Relaxed structures: P4/nmm SrHBr(001) on I-42d AgInSe2(101)

7 cells of SrHBr(001) on 3 of AgInSe2(101), with [110] along [010]; the film is strained by +2.9% and −4.5% in the plane and +1.7% along its normal. The learned potential PET-MAD placed the film on the substrate, for up to three pairs of terminations. DFT then relaxed up to 6 Å on each side of the interface, with the rest of the substrate held and the rest of the film rigid, and the same atoms of each slab alone.

The interface (30 Ag, 42 Br, 42 H, 30 In, 60 Se and 42 Sr atoms), relaxed in r2SCAN+rVV10:
246
Lattice="6.1283 0 0 -3.0641 19.9169 0 0 0 64" pbc="T T F"
Se 4.161 1.218 7.716
Se 1.097 7.857 7.716
Se -1.967 14.496 7.716
Ag 2.943 6.378 8.421
Ag -0.121 13.017 8.421
Ag 2.943 19.656 8.421
Ag -0.314 2.544 9.143
Ag 2.75 9.183 9.143
Ag -0.314 15.822 9.143
Se 4.758 5.061 9.487
Se 1.694 11.7 9.487
Se -1.37 18.339 9.487
In 3.163 0.571 9.985
In 0.099 7.21 9.985
In 3.163 13.849 9.985
Se 1.633 2.544 10.811
Se 4.698 9.182 10.811
Se 1.633 15.821 10.811
In 3.085 4.623 11.448
In 0.02 11.262 11.448
In 3.084 17.901 11.448
Se 1.527 6.586 12.09
Se -1.537 13.225 12.09
Se 1.527 19.864 12.09
Ag 0 1.964 12.801
Ag 3.064 8.603 12.801
Ag 0 15.242 12.801
Se 4.564 3.978 13.481
Se 1.5 10.616 13.481
Se -1.565 17.256 13.481
Ag 0 5.991 14.16
Ag 3.064 12.63 14.16
Ag 0 19.269 14.16
Se 1.532 1.38 14.869
Se 4.596 8.019 14.869
Se 1.532 14.658 14.869
In 3.064 3.378 15.519
In 0 10.017 15.519
In 3.064 16.656 15.519
Se 1.565 5.392 16.199
Se -1.5 12.031 16.199
Se 1.565 18.67 16.199
In 0 0.766 16.878
In 3.064 7.405 16.878
In 0 14.044 16.878
Se 4.596 2.764 17.529
Se 1.532 9.403 17.529
Se -1.532 16.042 17.529
Ag 0 4.793 18.238
Ag 3.064 11.432 18.238
Ag 0 18.071 18.238
Se 1.5 0.167 18.917
Se 4.564 6.806 18.917
Se 1.5 13.445 18.917
Ag 3.064 2.18 19.597
Ag 0 8.819 19.597
Ag 3.064 15.458 19.597
Se 1.532 4.209 20.305
Se -1.532 10.848 20.305
Se 1.532 17.486 20.305
In 3.064 6.207 20.956
In 0 12.846 20.956
In 3.064 19.485 20.956
Se 4.629 1.581 21.635
Se 1.565 8.22 21.635
Se -1.5 14.859 21.635
In 0 3.595 22.315
In 3.064 10.233 22.315
In 0 16.872 22.315
Se 4.596 5.593 22.966
Se 1.532 12.232 22.966
Se -1.532 18.871 22.966
Ag 3.064 0.982 23.674
Ag 0 7.621 23.674
Ag 3.064 14.26 23.674
Se 1.5 2.995 24.354
Se 4.564 9.634 24.354
Se 1.5 16.273 24.354
Ag 3.064 5.009 25.033
Ag 0 11.648 25.033
Ag 3.064 18.287 25.033
Se 4.596 0.398 25.742
Se 1.532 7.037 25.742
Se -1.532 13.676 25.742
In 0 2.396 26.392
In 3.064 9.035 26.392
In 0 15.674 26.392
Se 4.629 4.41 27.072
Se 1.565 11.049 27.072
Se -1.5 17.688 27.072
In 0 6.423 27.752
In 3.064 13.062 27.752
In 0 19.701 27.752
Se 1.532 1.782 28.402
Se 4.596 8.421 28.402
Se 1.532 15.06 28.402
Ag 3.045 3.846 29.151
Ag 0.025 10.473 29.151
Ag 3.142 17.066 29.205
Se 1.524 19.087 29.742
Se 1.49 5.874 29.794
Se -1.703 12.367 29.821
Ag 0.206 14.041 30.435
Ag 0.278 0.919 30.591
Ag 3.319 7.664 30.581
Se 4.828 3.098 30.967
Se -1.228 16.295 31.016
Se 1.576 9.688 31.138
In -0.009 5.233 31.837
In 0.075 18.453 31.824
In 2.862 11.86 31.874
In 2.794 2.637 32.418
In 2.796 15.91 32.399
In -0.547 9.318 32.522
Se 1.405 13.805 32.745
Se 1.623 0.405 32.765
Se 4.507 7.03 32.817
Se 2.017 18.034 33.456
Se 1.641 4.497 33.641
Se -1.52 11.337 33.66
Br 3.56 2.946 36.219
Br 3.498 14.403 36.172
Br 0.387 0.142 36.335
Br 3.455 8.643 36.3
Br 0.558 11.503 36.349
Br 0.329 5.914 36.413
Br 0.275 17.19 36.422
Sr 0.406 2.992 37.525
Sr 3.51 11.521 37.492
Sr 3.454 0.141 37.569
Sr 3.464 5.834 37.565
Sr 0.419 8.694 37.638
Sr 0.411 14.358 37.562
Sr 3.444 17.206 37.58
H 1.941 1.584 38.907
H 4.996 1.577 38.918
H 1.944 4.394 38.897
H 4.99 4.394 38.916
H -1.12 10.119 38.921
H 1.977 10.111 38.939
H -1.118 12.943 38.893
H 1.978 12.955 38.903
H -1.156 15.758 38.937
H 1.937 15.768 38.919
H -1.154 18.646 38.944
H 1.919 18.636 38.93
H 1.948 7.254 38.95
H 4.983 7.264 38.956
Sr 0.395 0.147 40.272
Sr 3.47 2.986 40.291
Sr 0.4 5.826 40.267
Sr 3.476 8.684 40.294
Sr 0.427 11.531 40.269
Sr 3.473 14.359 40.295
Sr 0.387 17.209 40.262
Br 3.47 0.142 41.477
Br 0.405 2.987 41.477
Br 3.47 5.832 41.477
Br 0.405 8.678 41.477
Br 3.47 11.523 41.477
Br 0.405 14.368 41.477
Br 3.47 17.213 41.477
Br 0.407 0.142 43.696
Br 3.471 2.987 43.696
Br 0.407 5.833 43.696
Br 3.471 8.678 43.696
Br 0.407 11.523 43.696
Br 3.471 14.369 43.696
Br 0.407 17.214 43.696
Sr 3.469 0.141 44.894
Sr 0.405 2.986 44.894
Sr 3.469 5.831 44.894
Sr 0.405 8.677 44.894
Sr 3.469 11.522 44.894
Sr 0.405 14.367 44.894
Sr 3.469 17.212 44.894
H 1.937 1.563 46.271
H 5 1.563 46.271
H 1.936 4.408 46.271
H 5.001 4.408 46.271
H 1.937 7.254 46.271
H 5 7.254 46.271
H -1.127 10.099 46.271
H 1.936 10.099 46.271
H -1.128 12.944 46.271
H 1.937 12.944 46.271
H -1.127 15.789 46.271
H 1.936 15.789 46.271
H -1.128 18.635 46.271
H 1.937 18.635 46.271
Sr 0.405 0.142 47.648
Sr 3.469 2.987 47.648
Sr 0.405 5.832 47.648
Sr 3.469 8.678 47.648
Sr 0.405 11.523 47.648
Sr 3.469 14.368 47.648
Sr 0.405 17.213 47.648
Br 3.47 0.142 48.846
Br 0.405 2.987 48.846
Br 3.47 5.832 48.846
Br 0.405 8.678 48.846
Br 3.47 11.523 48.846
Br 0.405 14.368 48.846
Br 3.47 17.213 48.846
Br 0.407 0.142 51.066
Br 3.471 2.987 51.066
Br 0.407 5.833 51.066
Br 3.471 8.678 51.066
Br 0.407 11.523 51.066
Br 3.471 14.369 51.066
Br 0.407 17.214 51.066
Sr 3.457 0.143 52.277
Sr 0.393 2.988 52.277
Sr 3.457 5.833 52.277
Sr 0.393 8.678 52.277
Sr 3.457 11.524 52.277
Sr 0.393 14.369 52.277
Sr 3.457 17.214 52.277
H 1.928 1.563 53.642
H 4.996 1.568 53.642
H 1.932 4.413 53.642
H 4.992 4.408 53.642
H 1.928 7.253 53.642
H 4.996 7.258 53.642
H -1.136 10.098 53.642
H 1.932 10.104 53.642
H -1.133 12.949 53.642
H 1.928 12.944 53.642
H -1.136 15.789 53.642
H 1.932 15.794 53.642
H -1.133 18.64 53.642
H 1.928 18.634 53.642
Sr 0.4 0.146 54.993
Sr 3.464 2.992 54.993
Sr 0.4 5.837 54.993
Sr 3.464 8.682 54.993
Sr 0.4 11.528 54.993
Sr 3.464 14.373 54.993
Sr 0.4 17.218 54.993
Br 3.465 0.148 56.307
Br 0.401 2.993 56.307
Br 3.466 5.838 56.307
Br 0.401 8.684 56.307
Br 3.465 11.529 56.307
Br 0.401 14.374 56.307
Br 3.466 17.22 56.307

The strained slab of P4/nmm SrHBr(001) alone (42 Br, 42 H and 42 Sr atoms), relaxed in r2SCAN+rVV10:
126
Lattice="6.1283 0 0 -3.0641 19.9169 0 0 0 33.6" pbc="T T F"
Br 0.402 0.141 6.794
Br 3.467 2.986 6.794
Br 0.403 5.831 6.795
Br 3.467 8.676 6.795
Br 0.403 11.522 6.795
Br 3.466 14.367 6.795
Br 0.402 17.212 6.795
Sr 3.465 0.141 8.082
Sr 0.402 2.986 8.082
Sr 3.466 5.831 8.082
Sr 0.402 8.677 8.082
Sr 3.466 11.522 8.082
Sr 0.403 14.367 8.083
Sr 3.465 17.212 8.081
H 1.934 1.563 9.441
H 4.998 1.562 9.441
H 1.934 4.408 9.441
H 4.998 4.408 9.441
H 1.934 7.253 9.441
H 4.998 7.253 9.441
H -1.13 10.098 9.441
H 1.935 10.098 9.441
H -1.13 12.943 9.441
H 1.934 12.944 9.441
H -1.13 15.789 9.441
H 1.934 15.789 9.441
H -1.131 18.634 9.44
H 1.934 18.634 9.44
Sr 0.401 0.139 10.805
Sr 3.466 2.985 10.805
Sr 0.402 5.83 10.805
Sr 3.466 8.675 10.805
Sr 0.402 11.52 10.806
Sr 3.466 14.366 10.805
Sr 0.401 17.211 10.804
Br 3.468 0.139 12.003
Br 0.404 2.984 12.003
Br 3.468 5.829 12.003
Br 0.404 8.675 12.003
Br 3.468 11.52 12.003
Br 0.404 14.365 12.003
Br 3.468 17.21 12.003
Br 0.405 0.139 14.222
Br 3.469 2.985 14.222
Br 0.405 5.83 14.222
Br 3.469 8.675 14.222
Br 0.405 11.52 14.222
Br 3.469 14.366 14.222
Br 0.405 17.211 14.222
Sr 3.467 0.138 15.42
Sr 0.403 2.983 15.42
Sr 3.467 5.828 15.42
Sr 0.403 8.674 15.42
Sr 3.467 11.519 15.42
Sr 0.403 14.364 15.42
Sr 3.467 17.209 15.42
H 1.935 1.56 16.797
H 4.998 1.56 16.797
H 1.934 4.405 16.797
H 4.999 4.405 16.797
H 1.935 7.251 16.797
H 4.998 7.251 16.797
H -1.129 10.096 16.797
H 1.934 10.096 16.797
H -1.13 12.941 16.797
H 1.935 12.941 16.797
H -1.129 15.786 16.797
H 1.934 15.786 16.797
H -1.13 18.632 16.797
H 1.935 18.632 16.797
Sr 0.403 0.139 18.174
Sr 3.467 2.984 18.174
Sr 0.403 5.829 18.174
Sr 3.467 8.675 18.174
Sr 0.403 11.52 18.174
Sr 3.467 14.365 18.174
Sr 0.403 17.21 18.174
Br 3.468 0.139 19.372
Br 0.404 2.984 19.372
Br 3.468 5.829 19.372
Br 0.404 8.675 19.372
Br 3.468 11.52 19.372
Br 0.404 14.365 19.372
Br 3.468 17.21 19.372
Br 0.405 0.139 21.592
Br 3.469 2.985 21.592
Br 0.405 5.83 21.592
Br 3.469 8.675 21.592
Br 0.405 11.52 21.592
Br 3.469 14.366 21.592
Br 0.405 17.211 21.592
Sr 3.455 0.14 22.803
Sr 0.391 2.985 22.803
Sr 3.455 5.83 22.803
Sr 0.391 8.675 22.803
Sr 3.455 11.521 22.803
Sr 0.391 14.366 22.803
Sr 3.455 17.211 22.803
H 1.926 1.56 24.168
H 4.994 1.565 24.168
H 1.93 4.41 24.168
H 4.99 4.405 24.168
H 1.926 7.25 24.168
H 4.994 7.255 24.168
H -1.138 10.095 24.168
H 1.93 10.101 24.168
H -1.135 12.946 24.168
H 1.926 12.941 24.168
H -1.138 15.786 24.168
H 1.93 15.791 24.168
H -1.135 18.637 24.168
H 1.926 18.631 24.168
Sr 0.398 0.143 25.519
Sr 3.462 2.989 25.519
Sr 0.398 5.834 25.519
Sr 3.462 8.679 25.519
Sr 0.398 11.525 25.519
Sr 3.462 14.37 25.519
Sr 0.398 17.215 25.519
Br 3.464 0.145 26.833
Br 0.399 2.99 26.833
Br 3.464 5.835 26.833
Br 0.399 8.681 26.833
Br 3.464 11.526 26.833
Br 0.399 14.371 26.833
Br 3.464 17.217 26.833

The interface (30 Ag, 42 Br, 42 H, 30 In, 60 Se and 42 Sr atoms), relaxed in r2SCAN+rVV10:
246
Lattice="6.1283 0 0 -3.0641 19.9169 0 0 0 64" pbc="T T F"
Se 4.744 5.175 7.676
Se 1.68 11.814 7.676
Se -1.385 18.453 7.676
Se 1.494 2.68 8.588
Se 4.558 9.319 8.588
Se 1.494 15.958 8.588
In 2.665 0.447 8.964
In -0.399 7.086 8.964
In 2.665 13.725 8.964
In 3.045 4.545 9.487
In -0.019 11.184 9.487
In 3.045 17.823 9.487
Se 4.777 0.036 10.337
Se 1.713 6.675 10.337
Se -1.352 13.314 10.337
Ag 0.228 2.178 10.82
Ag 3.292 8.817 10.82
Ag 0.228 15.456 10.82
Se 4.532 3.963 11.571
Se 1.467 10.602 11.571
Se -1.597 17.241 11.571
Ag -0.015 5.971 12.215
Ag 3.049 12.61 12.215
Ag -0.015 19.249 12.215
Se 1.532 1.38 12.972
Se 4.596 8.019 12.972
Se 1.532 14.658 12.972
In 3.064 3.378 13.623
In 0 10.017 13.623
In 3.064 16.656 13.623
Se 1.565 5.392 14.302
Se -1.5 12.031 14.302
Se 1.565 18.67 14.302
In 0 0.766 14.982
In 3.064 7.405 14.982
In 0 14.044 14.982
Se 4.596 2.764 15.632
Se 1.532 9.403 15.632
Se -1.532 16.042 15.632
Ag 0 4.793 16.341
Ag 3.064 11.432 16.341
Ag 0 18.071 16.341
Se 1.5 0.167 17.02
Se 4.564 6.806 17.02
Se 1.5 13.445 17.02
Ag 3.064 2.18 17.7
Ag 0 8.819 17.7
Ag 3.064 15.458 17.7
Se 1.532 4.209 18.408
Se -1.532 10.848 18.408
Se 1.532 17.486 18.408
In 3.064 6.207 19.059
In 0 12.846 19.059
In 3.064 19.485 19.059
Se 4.629 1.581 19.739
Se 1.565 8.22 19.739
Se -1.5 14.859 19.739
In 0 3.595 20.418
In 3.064 10.233 20.418
In 0 16.872 20.418
Se 4.596 5.593 21.069
Se 1.532 12.232 21.069
Se -1.532 18.871 21.069
Ag 3.064 0.982 21.777
Ag 0 7.621 21.777
Ag 3.064 14.26 21.777
Se 1.5 2.995 22.457
Se 4.564 9.634 22.457
Se 1.5 16.273 22.457
Ag 3.064 5.009 23.137
Ag 0 11.648 23.137
Ag 3.064 18.287 23.137
Se 4.596 0.398 23.845
Se 1.532 7.037 23.845
Se -1.532 13.676 23.845
In 0 2.396 24.496
In 3.064 9.035 24.496
In 0 15.674 24.496
Se 4.629 4.41 25.175
Se 1.565 11.049 25.175
Se -1.5 17.688 25.175
In 0 6.423 25.855
In 3.064 13.062 25.855
In 0 19.701 25.855
Se 1.532 1.782 26.505
Se 4.596 8.421 26.505
Se 1.532 15.06 26.505
Ag 3.064 3.811 27.214
Ag 0 10.449 27.214
Ag 3.064 17.088 27.214
Se 1.5 5.824 27.893
Se -1.565 12.463 27.893
Se 1.5 19.102 27.893
Ag 0 1.198 28.573
Ag 3.064 7.837 28.573
Ag 0 14.476 28.573
Se -1.511 16.514 29.247
Se 4.635 3.253 29.262
Se 1.506 9.848 29.306
In 3.069 11.821 29.925
In 0.054 18.452 29.947
In 0.048 5.213 29.962
Se 1.697 0.64 30.503
Se 4.65 7.244 30.593
Se 1.619 13.892 30.554
In 3.215 2.607 31.347
In 3.157 15.887 31.305
In 0.005 9.263 31.372
Se 1.719 4.716 31.924
Se -1.454 11.381 31.946
Se 1.709 18.003 31.904
Ag 5.953 0.548 32.189
Ag -0.278 13.87 32.248
Ag 2.739 7.215 32.305
Ag -0.027 3.373 33.072
Ag 2.907 10.023 33.058
Ag -0.052 16.697 33.087
Se 4.242 1.82 33.546
Se 0.993 8.547 33.611
Se -1.99 15.221 33.551
Br -0.008 5.514 36.226
Br 3.193 8.4 36.349
Br -0.015 11.29 36.284
Br 0.08 16.949 36.28
Br -3.033 19.784 36.263
Br 2.951 2.753 36.518
Br 2.994 14.042 36.51
Sr 0.028 8.401 37.518
Sr -0.023 2.716 37.617
Sr 3.068 5.576 37.627
Sr 3.075 11.226 37.64
Sr -0.005 14.081 37.632
Sr 3.067 16.95 37.583
Sr -0.006 19.781 37.595
H 1.531 6.991 38.932
H 4.63 6.982 38.946
H 1.535 9.806 38.94
H -1.522 15.539 38.949
H -1.525 18.355 38.94
H 1.538 18.364 38.945
H 1.504 1.265 38.973
H 4.593 1.272 38.955
H 1.496 4.166 38.983
H 4.6 4.154 38.971
H -1.499 9.813 38.955
H 1.511 12.644 38.991
H -1.522 12.653 38.985
H 1.518 15.54 38.969
Sr 3.048 2.713 40.288
Sr -0.001 5.567 40.333
Sr 3.08 8.4 40.308
Sr 0.004 11.235 40.331
Sr 3.059 14.094 40.294
Sr 0.003 16.942 40.331
Sr 3.06 19.781 40.328
Br 0 2.712 41.511
Br 3.064 5.557 41.511
Br 0 8.402 41.511
Br 3.064 11.247 41.511
Br 0 14.093 41.511
Br 3.064 16.938 41.511
Br 0 19.783 41.511
Br 3.065 2.712 43.73
Br 0.001 5.557 43.73
Br 3.065 8.403 43.73
Br 0.001 11.248 43.73
Br 3.065 14.093 43.73
Br 0.001 16.939 43.73
Br 3.065 19.784 43.73
Sr -0.001 2.711 44.928
Sr 3.063 5.556 44.928
Sr -0.001 8.401 44.928
Sr 3.063 11.247 44.928
Sr -0.001 14.092 44.928
Sr 3.063 16.937 44.928
Sr -0.001 19.782 44.928
H 1.531 1.288 46.305
H 4.594 1.288 46.305
H 1.53 4.133 46.305
H 4.596 4.133 46.305
H 1.531 6.978 46.305
H 4.594 6.978 46.305
H 1.53 9.823 46.305
H 4.596 9.824 46.305
H -1.534 12.669 46.305
H 1.531 12.669 46.305
H -1.533 15.514 46.305
H 1.53 15.514 46.305
H -1.534 18.359 46.305
H 1.531 18.359 46.305
Sr 3.063 2.712 47.682
Sr -0.001 5.557 47.682
Sr 3.063 8.402 47.682
Sr -0.001 11.247 47.682
Sr 3.063 14.093 47.682
Sr -0.001 16.938 47.682
Sr 3.063 19.783 47.682
Br 0 2.712 48.88
Br 3.064 5.557 48.88
Br 0 8.402 48.88
Br 3.064 11.247 48.88
Br 0 14.093 48.88
Br 3.064 16.938 48.88
Br 0 19.783 48.88
Br 3.065 2.712 51.1
Br 0.001 5.557 51.1
Br 3.065 8.403 51.1
Br 0.001 11.248 51.1
Br 3.065 14.093 51.1
Br 0.001 16.939 51.1
Br 3.065 19.784 51.1
Sr -0.013 2.713 52.311
Sr 3.051 5.558 52.311
Sr -0.013 8.403 52.311
Sr 3.051 11.248 52.311
Sr -0.013 14.094 52.311
Sr 3.051 16.939 52.311
Sr -0.013 19.784 52.311
H 1.522 1.287 53.676
H 4.59 1.293 53.676
H 1.526 4.138 53.676
H 4.586 4.133 53.676
H 1.522 6.978 53.676
H 4.59 6.983 53.676
H 1.526 9.829 53.676
H 4.586 9.823 53.676
H -1.538 12.674 53.676
H 1.522 12.668 53.676
H -1.542 15.514 53.676
H 1.526 15.519 53.676
H -1.538 18.364 53.676
H 1.522 18.359 53.676
Sr 3.058 2.716 55.027
Sr -0.006 5.562 55.027
Sr 3.058 8.407 55.027
Sr -0.006 11.252 55.027
Sr 3.058 14.098 55.027
Sr -0.006 16.943 55.027
Sr 3.058 19.788 55.027
Br -0.005 2.718 56.341
Br 3.06 5.563 56.341
Br -0.004 8.408 56.341
Br 3.06 11.254 56.341
Br -0.005 14.099 56.341
Br 3.06 16.944 56.341
Br -0.005 19.79 56.341
